Relaxed surfaces of CaMg8Ni4 (I4/mmm)

Miller indices refer to the conventional cell with roughly a = 9.3 Å, c = 5.4 Å. A slab's termination, or an adsorbate's site, needn't be the most stable one. Unless it was free, the lattice is the bulk crystal's, which may come from another functional.

A (100) slab (2 Ca, 16 Mg and 8 Ni atoms), relaxed in RPBE with the first 12 atoms held:
26
Lattice="5.4933 0 0 0 9.4136 0 0 0 22.8814" pbc="T T F"
Mg 2.747 0 9.609
Ni 1.373 2.353 9.863
Ni 4.12 2.353 9.863
Ni 1.373 7.06 9.863
Ni 4.12 7.06 9.863
Mg 0 4.707 10.118
Mg 0 0 10.665
Mg 2.747 1.552 12.217
Mg 0 2.608 12.217
Ca 2.747 4.707 12.217
Mg 0 6.806 12.217
Mg 2.747 7.861 12.217
Ca 0 0 7.451
Mg 2.747 2.029 7.481
Mg 2.747 7.385 7.481
Mg 0 3.193 7.658
Mg 0 6.22 7.658
Mg 2.747 4.707 8.933
Mg 0 0 14.02
Ni 1.516 2.44 14.343
Ni 3.977 2.44 14.343
Ni 1.516 6.974 14.343
Ni 3.977 6.974 14.343
Mg 0 4.707 14.475
Mg 2.747 0 15.079
Mg 2.747 4.707 15.439

A (100) slab (2 Ca, 16 Mg and 8 Ni atoms), relaxed in RPBE with the first 13 atoms held:
26
Lattice="5.4933 0 0 0 9.4136 0 0 0 22.8814" pbc="T T F"
Ca 0 0 6.201
Mg 2.747 2.029 6.231
Mg 2.747 7.385 6.231
Mg 0 3.193 6.408
Mg 0 6.22 6.408
Mg 2.747 4.707 7.683
Mg 2.747 0 8.359
Ni 1.373 2.353 8.613
Ni 4.12 2.353 8.613
Ni 1.373 7.06 8.613
Ni 4.12 7.06 8.613
Mg 0 4.707 8.868
Mg 0 0 9.415
Mg 2.747 1.532 10.894
Mg 2.747 7.882 10.894
Mg 0 2.613 10.952
Mg 0 6.801 10.952
Ca 2.747 4.707 11.086
Mg 0 0 12.748
Ni 1.527 2.442 13.065
Ni 3.966 2.442 13.065
Ni 1.527 6.972 13.065
Ni 3.966 6.972 13.065
Mg 0 4.707 13.244
Mg 2.747 0 13.791
Mg 2.747 4.707 14.248

A (100) slab (2 Ca, 16 Mg and 8 Ni atoms), relaxed in RPBE with the first 13 atoms held:
26
Lattice="5.4933 0 0 0 9.4136 0 0 0 22.8814" pbc="T T F"
Mg 2.747 4.707 6.192
Mg 2.747 0 6.552
Mg 0 4.707 7.156
Ni 1.516 2.44 7.288
Ni 3.977 2.44 7.288
Ni 1.516 6.974 7.288
Ni 3.977 6.974 7.288
Mg 0 0 7.611
Mg 2.747 1.552 9.415
Mg 0 2.608 9.415
Ca 2.747 4.707 9.415
Mg 0 6.806 9.415
Mg 2.747 7.861 9.415
Mg 0 0 10.944
Mg 0 4.707 11.437
Ni 1.418 2.361 11.747
Ni 4.075 2.361 11.747
Ni 1.418 7.053 11.747
Ni 4.075 7.053 11.747
Mg 2.747 0 12.013
Mg 2.747 4.707 12.684
Mg 0 3.192 13.913
Mg 0 6.221 13.913
Mg 2.747 2.027 14.15
Mg 2.747 7.387 14.15
Ca 0 0 14.178

A (100) slab with H added as an adsorbate (4 Ca, 1 H, 32 Mg and 16 Ni atoms), relaxed in RPBE with the first 26 atoms held:
53
Lattice="5.4933 9.4136 0 -5.4933 9.4136 0 0 0 22.8814" pbc="T T F"
Ca 0 0 6.201
Mg -2.747 7.385 6.231
Mg 2.747 7.385 6.231
Ca 0 9.414 6.201
Mg -2.747 11.442 6.231
Mg 2.747 11.442 6.231
Mg 0 3.193 6.408
Mg 0 6.22 6.408
Mg 0 12.607 6.408
Mg 0 15.634 6.408
Mg -2.747 4.707 7.683
Mg 2.747 4.707 7.683
Mg -2.747 9.414 8.359
Mg 2.747 9.414 8.359
Ni -1.373 2.353 8.613
Ni 1.373 2.353 8.613
Ni -4.12 7.06 8.613
Ni -1.373 7.06 8.613
Ni 1.373 7.06 8.613
Ni 4.12 7.06 8.613
Ni -1.373 11.767 8.613
Ni 1.373 11.767 8.613
Mg 0 4.707 8.868
Mg 0 14.12 8.868
Mg 0 0 9.415
Mg 0 9.414 9.415
Mg 0 2.625 10.935
Mg -2.746 7.879 10.891
Mg 2.746 7.879 10.891
Mg -2.764 10.949 10.894
Mg 2.764 10.949 10.894
Mg 0 16.207 10.946
Mg 0 6.791 10.954
Mg 0 12.021 10.957
Ca -2.741 14.126 11.072
Ca 2.741 14.126 11.072
Mg 0 18.798 12.742
Mg 0 9.428 12.753
Ni -1.598 11.868 13.047
Ni 1.598 11.868 13.047
Ni -3.973 6.975 13.063
Ni -1.535 6.962 13.069
Ni 1.535 6.962 13.069
Ni 3.973 6.975 13.063
Ni -4.044 11.832 13.129
Ni 4.044 11.832 13.129
Mg 0 4.718 13.259
Mg 0 14.102 13.251
Mg -2.743 9.409 13.807
Mg 2.743 9.409 13.807
H 0 2.358 13.908
Mg -2.741 14.118 14.252
Mg 2.741 14.118 14.252

A (100) slab with H added as an adsorbate (4 Ca, 1 H, 32 Mg and 16 Ni atoms), relaxed in RPBE with the first 26 atoms held:
53
Lattice="5.4933 9.4136 0 -5.4933 9.4136 0 0 0 22.8814" pbc="T T F"
Mg -2.747 4.707 6.192
Mg 2.747 4.707 6.192
Mg -2.747 9.414 6.552
Mg 2.747 9.414 6.552
Mg 0 4.707 7.156
Mg 0 14.12 7.156
Ni -3.977 6.974 7.288
Ni -1.516 6.974 7.288
Ni 1.516 6.974 7.288
Ni 3.977 6.974 7.288
Ni -3.977 11.853 7.288
Ni -1.516 11.853 7.288
Ni 1.516 11.853 7.288
Ni 3.977 11.853 7.288
Mg 0 0 7.611
Mg 0 9.414 7.611
Mg 0 2.608 9.415
Ca -2.747 4.707 9.415
Ca 2.747 4.707 9.415
Mg 0 6.806 9.415
Mg -2.747 7.861 9.415
Mg 2.747 7.861 9.415
Mg -2.747 10.966 9.415
Mg 2.747 10.966 9.415
Mg 0 12.021 9.415
Mg 0 16.22 9.415
Mg -0.003 9.418 10.957
Mg 5.486 9.406 10.991
Mg -0.009 4.693 11.442
Mg 0.002 14.116 11.431
Ni -4.06 7.041 11.728
Ni 4.056 7.04 11.727
Ni -1.416 7.065 11.74
Ni 1.406 7.052 11.737
Ni -1.377 11.764 11.749
Ni 1.461 11.78 11.75
Ni 4.063 11.778 11.717
Ni 1.363 2.336 11.789
Mg -2.756 9.42 12.02
Mg 2.746 9.412 12.018
Mg -2.748 14.115 12.661
Mg 2.748 14.111 12.677
Mg -0.018 3.179 13.928
Mg -0.006 6.217 13.908
Mg 0.043 12.612 13.922
Mg -0.011 15.676 13.884
Mg -2.756 7.385 14.141
Mg 2.736 7.397 14.136
Mg -2.712 11.464 14.101
Ca -0.019 0.067 14.249
Ca -0.005 9.415 14.176
Mg 2.769 11.402 14.175
H -0.992 1.947 15.139

A (100) slab with H added as an adsorbate (4 Ca, 1 H, 32 Mg and 16 Ni atoms), relaxed in RPBE with the first 26 atoms held:
53
Lattice="5.4933 9.4136 0 -5.4933 9.4136 0 0 0 22.8814" pbc="T T F"
Ca 0 0 6.201
Mg -2.747 7.385 6.231
Mg 2.747 7.385 6.231
Ca 0 9.414 6.201
Mg -2.747 11.442 6.231
Mg 2.747 11.442 6.231
Mg 0 3.193 6.408
Mg 0 6.22 6.408
Mg 0 12.607 6.408
Mg 0 15.634 6.408
Mg -2.747 4.707 7.683
Mg 2.747 4.707 7.683
Mg -2.747 9.414 8.359
Mg 2.747 9.414 8.359
Ni -1.373 2.353 8.613
Ni 1.373 2.353 8.613
Ni -4.12 7.06 8.613
Ni -1.373 7.06 8.613
Ni 1.373 7.06 8.613
Ni 4.12 7.06 8.613
Ni -1.373 11.767 8.613
Ni 1.373 11.767 8.613
Mg 0 4.707 8.868
Mg 0 14.12 8.868
Mg 0 0 9.415
Mg 0 9.414 9.415
Mg 0.002 6.78 10.945
Mg -2.737 7.888 10.887
Mg 2.737 7.879 10.885
Mg -2.747 10.958 10.888
Mg 2.752 10.951 10.918
Mg -0.001 12.029 10.923
Mg -0.008 2.618 10.984
Ca 2.733 14.136 11.044
Mg 0 16.225 10.95
Ca 2.748 4.709 11.087
Mg 0.007 9.4 12.726
Mg 0.004 0.008 12.765
Ni 1.448 11.84 13.049
Ni -3.933 6.965 13.058
Ni -1.508 6.973 13.051
Ni 1.519 6.969 13.065
Ni 3.957 6.989 13.059
Ni -3.9 11.859 13.076
Ni -1.473 11.857 13.059
Ni 3.944 11.921 13.179
Mg 0.016 14.147 13.24
Mg 0.015 4.704 13.277
Mg -2.729 9.412 13.792
Mg 2.742 9.437 13.795
Mg 2.757 14.09 14.238
Mg -2.717 14.142 14.256
H -1.111 3.368 14.456

A (100) slab with CO added as an adsorbate (1 C, 4 Ca, 32 Mg, 16 Ni and 1 O atoms), relaxed in RPBE with the first 26 atoms held:
54
Lattice="5.4933 9.4136 0 -5.4933 9.4136 0 0 0 22.8814" pbc="T T F"
Ca 0 0 6.201
Mg -2.747 7.385 6.231
Mg 2.747 7.385 6.231
Ca 0 9.414 6.201
Mg -2.747 11.442 6.231
Mg 2.747 11.442 6.231
Mg 0 3.193 6.408
Mg 0 6.22 6.408
Mg 0 12.607 6.408
Mg 0 15.634 6.408
Mg -2.747 4.707 7.683
Mg 2.747 4.707 7.683
Mg -2.747 9.414 8.359
Mg 2.747 9.414 8.359
Ni -1.373 2.353 8.613
Ni 1.373 2.353 8.613
Ni -4.12 7.06 8.613
Ni -1.373 7.06 8.613
Ni 1.373 7.06 8.613
Ni 4.12 7.06 8.613
Ni -1.373 11.767 8.613
Ni 1.373 11.767 8.613
Mg 0 4.707 8.868
Mg 0 14.12 8.868
Mg 0 0 9.415
Mg 0 9.414 9.415
Mg 0 2.628 10.943
Mg -0.003 6.779 10.935
Mg -2.747 7.865 10.893
Mg 2.747 7.89 10.854
Mg -2.747 10.934 10.881
Mg 2.747 10.954 10.901
Mg 0 12.041 10.943
Mg 0.003 16.193 10.935
Ca 2.747 14.117 11.091
Ca 2.747 4.735 11.252
Mg 0.01 9.379 12.729
Mg -0.01 18.793 12.729
Ni 1.49 7.082 13.034
Ni 4.003 7.082 13.034
Ni -3.982 6.919 13.063
Ni -1.512 6.919 13.063
Ni 1.492 11.859 13.07
Ni 4.001 11.859 13.07
Ni -4.014 11.72 13.155
Ni -1.479 11.72 13.155
Mg 0.089 4.72 13.326
Mg -0.089 14.133 13.326
Mg -2.747 9.269 13.793
Mg 2.747 9.425 13.828
Mg 2.747 14.082 14.242
C -2.747 12.463 14.262
Mg 2.747 5.783 14.825
O -2.747 13.159 15.304

A (100) slab with CO added as an adsorbate (1 C, 4 Ca, 32 Mg, 16 Ni and 1 O atoms), relaxed in RPBE with the first 26 atoms held:
54
Lattice="5.4933 9.4136 0 -5.4933 9.4136 0 0 0 22.8814" pbc="T T F"
Ca 0 0 6.201
Mg -2.747 7.385 6.231
Mg 2.747 7.385 6.231
Ca 0 9.414 6.201
Mg -2.747 11.442 6.231
Mg 2.747 11.442 6.231
Mg 0 3.193 6.408
Mg 0 6.22 6.408
Mg 0 12.607 6.408
Mg 0 15.634 6.408
Mg -2.747 4.707 7.683
Mg 2.747 4.707 7.683
Mg -2.747 9.414 8.359
Mg 2.747 9.414 8.359
Ni -1.373 2.353 8.613
Ni 1.373 2.353 8.613
Ni -4.12 7.06 8.613
Ni -1.373 7.06 8.613
Ni 1.373 7.06 8.613
Ni 4.12 7.06 8.613
Ni -1.373 11.767 8.613
Ni 1.373 11.767 8.613
Mg 0 4.707 8.868
Mg 0 14.12 8.868
Mg 0 0 9.415
Mg 0 9.414 9.415
Mg 0 2.625 10.942
Mg 0 6.82 10.939
Mg -2.758 7.886 10.884
Mg 2.757 7.886 10.884
Mg -2.772 10.947 10.894
Mg 2.771 10.948 10.894
Mg 0 16.18 10.931
Mg -0.001 12.018 10.981
Ca -2.754 4.723 11.063
Ca 2.753 4.723 11.063
Mg -0.001 18.71 12.665
Mg -0.001 9.441 12.779
Ni -3.983 6.959 13.047
Ni 3.981 6.959 13.047
Ni -1.546 6.997 13.055
Ni 1.545 6.998 13.055
Ni -1.688 11.88 13.063
Ni 1.685 11.88 13.063
Mg -0.001 4.817 13.201
Ni -1.337 2.402 13.254
Ni 1.335 2.401 13.256
Mg -0.001 14.078 13.268
Mg -2.765 9.398 13.81
Mg 2.763 9.399 13.809
Mg -2.738 4.745 14.251
Mg 2.736 4.746 14.251
C -0.003 2.235 14.578
O -0.004 2.105 15.77
